Relaxed surfaces of STeCs4 (P4/mmm)

Miller indices refer to the conventional cell with roughly a = 6.0 Å, c = 8.6 Å. A slab's termination, or an adsorbate's site, needn't be the most stable one. Unless it was free, the lattice is the bulk crystal's, which may come from another functional.

A (101) slab (12 Cs, 3 S and 3 Te atoms), relaxed in r2SCAN:
18
Lattice="6.0083 0 0 0 10.5588 0 0 0 28.9261" pbc="T T F"
Cs 3.004 5.599 8.339
Cs 0 10.408 8.259
Te 3.004 1.899 9.394
S 0 7.138 9.615
Cs 3.004 8.824 10.707
Cs 0 3.778 10.83
Cs 0 7.049 13.164
Cs 3.004 2.092 13.27
S 0 3.721 14.463
Te 3.004 9 14.463
Cs 3.004 5.35 15.656
Cs 0 0.392 15.762
Cs 0 3.663 18.096
Cs 3.004 9.177 18.219
S 0 0.303 19.311
Te 3.004 5.543 19.532
Cs 3.004 1.843 20.588
Cs 0 7.593 20.667

A (201) slab (20 Cs, 5 S and 5 Te atoms), relaxed in r2SCAN with the first 12 atoms held:
30
Lattice="6.0083 0 0 0 18.3753 0 0 0 30.5752" pbc="T T F"
Te 3.004 11.326 13.102
Cs 3.004 4.351 13.868
Cs 0 13.538 13.868
S 0 6.241 14.522
Cs 3.004 8.131 15.176
Cs 0 17.318 15.176
Te 3.004 1.156 15.942
Cs 0 3.368 16.707
Cs 3.004 12.556 16.707
S 0 14.446 17.361
Cs 0 7.149 18.015
Cs 3.004 16.336 18.015
Cs 3.004 6.124 8.13
S 0 7.919 9.173
Cs 0 0.733 9.539
Cs 3.004 9.759 9.494
Te 3.004 2.944 10.172
Cs 3.004 14.633 11.024
Cs 0 5.116 11.118
S 0 16.369 11.769
Cs 0 9.047 12.428
Cs 3.004 18.312 12.4
Te 3.004 9.356 18.855
Cs 0 11.5 19.426
Cs 3.004 2.497 19.46
S 0 4.373 20.122
Cs 0 15.719 20.87
Cs 3.004 6.158 20.981
Te 3.004 17.781 21.543
Cs 0 1.631 22.323

A (100) slab (24 Cs, 6 S and 6 Te atoms), relaxed in r2SCAN with the first 18 atoms held:
36
Lattice="6.0083 0 0 0 17.3653 0 0 0 34.405" pbc="T T F"
Cs 0 2 14.198
Te 3.004 4.341 14.198
Cs 0 6.683 14.198
Cs 0 10.683 14.198
Te 3.004 13.024 14.198
Cs 0 15.365 14.198
S 0 0 17.202
Cs 3.004 2 17.202
Cs 3.004 6.683 17.202
S 0 8.683 17.202
Cs 3.004 10.683 17.202
Cs 3.004 15.365 17.202
Cs 0 2 20.207
Te 3.004 4.341 20.207
Cs 0 6.683 20.207
Cs 0 10.683 20.207
Te 3.004 13.024 20.207
Cs 0 15.365 20.207
Cs 0 2.032 8.272
Te 3.004 4.341 8.282
Cs 0 6.651 8.272
Cs 3.004 10.525 11.12
Cs 3.004 15.523 11.12
Cs 3.004 2.059 11.242
Cs 3.004 6.624 11.242
S 0 0.011 11.276
S 0 8.672 11.276
S 0 8.694 23.129
S 0 17.354 23.129
Cs 3.004 10.741 23.163
Cs 3.004 15.307 23.163
Cs 3.004 1.842 23.285
Cs 3.004 6.84 23.285
Cs 0 10.714 26.133
Te 3.004 13.024 26.123
Cs 0 15.333 26.133

A (112) slab (20 Cs, 5 S and 5 Te atoms), relaxed in r2SCAN:
30
Lattice="8.4971 0 0 0 12.1486 0 0 0 28.7645" pbc="T T F"
Cs 2.305 12.037 8.239
Cs 6.192 12.037 8.239
Te 4.249 3.167 8.324
Cs 2.192 6.362 8.376
Cs 6.305 6.362 8.376
S 4.249 9.16 8.683
S 0 6.184 11.247
Te 0 0.159 11.254
Cs 2.062 9.104 11.34
Cs 6.435 9.104 11.34
Cs 2.123 3.315 11.425
Cs 6.374 3.315 11.425
Cs 2.121 6.114 14.284
Cs 6.376 6.114 14.284
S 4.249 3.234 14.382
Te 4.249 9.308 14.382
Cs 2.121 0.354 14.481
Cs 6.376 0.354 14.481
Cs 2.123 3.153 17.34
Cs 6.374 3.153 17.34
Cs 2.062 9.512 17.425
Cs 6.435 9.512 17.425
S 0 0.283 17.518
Te 0 6.309 17.51
S 4.249 9.456 20.081
Cs 2.192 0.106 20.388
Cs 6.305 0.106 20.388
Te 4.249 3.301 20.44
Cs 2.305 6.58 20.525
Cs 6.192 6.58 20.525
